Relaxed structures: NbRhNi2

Films of NbRhNi2 with (001) faces were cut to different thicknesses. Each has the bulk's composition, and bare surfaces. Indices refer to the conventional cell of the ordered crystal (Pmmn). The in-plane lattice was held at the bulk's, and all atoms relaxed.

The (001) surface of NbRhNi2 (Pmmn), 4.6 Å film, relaxed in r2SCAN:
8
Lattice="4.2442 0 0 0 5.2611 0 0 0 16.0875" pbc="T T F"
Rh 2.122 0 6.657
Nb 2.122 2.631 6.682
Ni 0 1.302 7.263
Ni 0 3.959 7.263
Ni 2.122 1.328 8.825
Ni 2.122 3.933 8.825
Nb 0 0 9.406
Rh 0 2.631 9.43

The (001) surface of NbRhNi2 (Pmmn), 4.6 Å film, relaxed in PBEsol:
8
Lattice="4.227 0 0 0 5.2409 0 0 0 16.0875" pbc="T T F"
Rh 2.113 0 6.664
Nb 2.113 2.62 6.682
Ni 0 1.299 7.265
Ni 0 3.942 7.265
Ni 2.113 1.322 8.822
Ni 2.113 3.919 8.822
Nb 0 0 9.406
Rh 0 2.62 9.423

The (001) surface of NbRhNi2 (Pmmn), 4.6 Å film, relaxed in r2SCAN+rVV10:
8
Lattice="4.2325 0 0 0 5.2455 0 0 0 16.0875" pbc="T T F"
Rh 2.116 0 6.657
Nb 2.116 2.623 6.676
Ni 0 1.298 7.266
Ni 0 3.947 7.266
Ni 2.116 1.325 8.821
Ni 2.116 3.921 8.821
Nb 0 0 9.412
Rh 0 2.623 9.431

The (001) surface of NbRhNi2 (Pmmn), 9.2 Å film, relaxed in r2SCAN+rVV10:
16
Lattice="4.2325 0 0 0 5.2455 0 0 0 20.6802" pbc="T T F"
Rh 2.116 0 6.64
Nb 2.116 2.623 6.644
Ni 0 1.294 7.301
Ni 0 3.952 7.301
Ni 2.116 1.323 8.801
Ni 2.116 3.923 8.801
Rh 0 2.623 9.484
Nb 0 0 9.589
Nb 2.116 2.623 11.091
Rh 2.116 0 11.197
Ni 0 1.3 11.879
Ni 0 3.945 11.879
Ni 2.116 1.329 13.379
Ni 2.116 3.916 13.379
Nb 0 0 14.036
Rh 0 2.623 14.04

The (001) surface of NbRhNi2 (Pmmn), 13.8 Å film, relaxed in r2SCAN:
24
Lattice="4.2442 0 0 0 5.2611 0 0 0 25.273" pbc="T T F"
Rh 2.122 0 6.612
Nb 2.122 2.631 6.617
Ni 0 1.3 7.285
Ni 0 3.961 7.285
Ni 2.122 1.329 8.776
Ni 2.122 3.932 8.776
Rh 0 2.631 9.48
Nb 0 0 9.575
Nb 2.122 2.631 11.087
Rh 2.122 0 11.174
Ni 0 1.306 11.9
Ni 0 3.955 11.9
Ni 2.122 1.324 13.373
Ni 2.122 3.937 13.373
Rh 0 2.631 14.099
Nb 0 0 14.186
Nb 2.122 2.631 15.698
Rh 2.122 0 15.793
Ni 0 1.301 16.497
Ni 0 3.96 16.497
Ni 2.122 1.331 17.988
Ni 2.122 3.93 17.988
Nb 0 0 18.656
Rh 0 2.631 18.66

The (001) surface of NbRhNi2 (Pmmn), 13.8 Å film, relaxed in PBEsol:
24
Lattice="4.227 0 0 0 5.2409 0 0 0 25.273" pbc="T T F"
Rh 2.113 0 6.646
Nb 2.113 2.62 6.643
Ni 0 1.298 7.311
Ni 0 3.943 7.311
Ni 2.113 1.323 8.801
Ni 2.113 3.918 8.801
Rh 0 2.62 9.497
Nb 0 0 9.588
Nb 2.113 2.62 11.097
Rh 2.113 0 11.183
Ni 0 1.303 11.899
Ni 0 3.938 11.899
Ni 2.113 1.317 13.374
Ni 2.113 3.924 13.374
Rh 0 2.62 14.09
Nb 0 0 14.176
Nb 2.113 2.62 15.685
Rh 2.113 0 15.776
Ni 0 1.297 16.472
Ni 0 3.944 16.472
Ni 2.113 1.322 17.962
Ni 2.113 3.919 17.962
Nb 0 0 18.63
Rh 0 2.62 18.627

The (001) surface of NbRhNi2 (Pmmn), 13.8 Å film, relaxed in r2SCAN+rVV10:
24
Lattice="4.2325 0 0 0 5.2455 0 0 0 25.273" pbc="T T F"
Rh 2.116 0 6.628
Nb 2.116 2.623 6.627
Ni 0 1.296 7.301
Ni 0 3.949 7.301
Ni 2.116 1.325 8.788
Ni 2.116 3.92 8.788
Rh 0 2.623 9.489
Nb 0 0 9.582
Nb 2.116 2.623 11.093
Rh 2.116 0 11.179
Ni 0 1.303 11.902
Ni 0 3.943 11.902
Ni 2.116 1.32 13.371
Ni 2.116 3.926 13.371
Rh 0 2.623 14.094
Nb 0 0 14.18
Nb 2.116 2.623 15.691
Rh 2.116 0 15.784
Ni 0 1.297 16.485
Ni 0 3.948 16.485
Ni 2.116 1.327 17.972
Ni 2.116 3.919 17.972
Nb 0 0 18.646
Rh 0 2.623 18.645
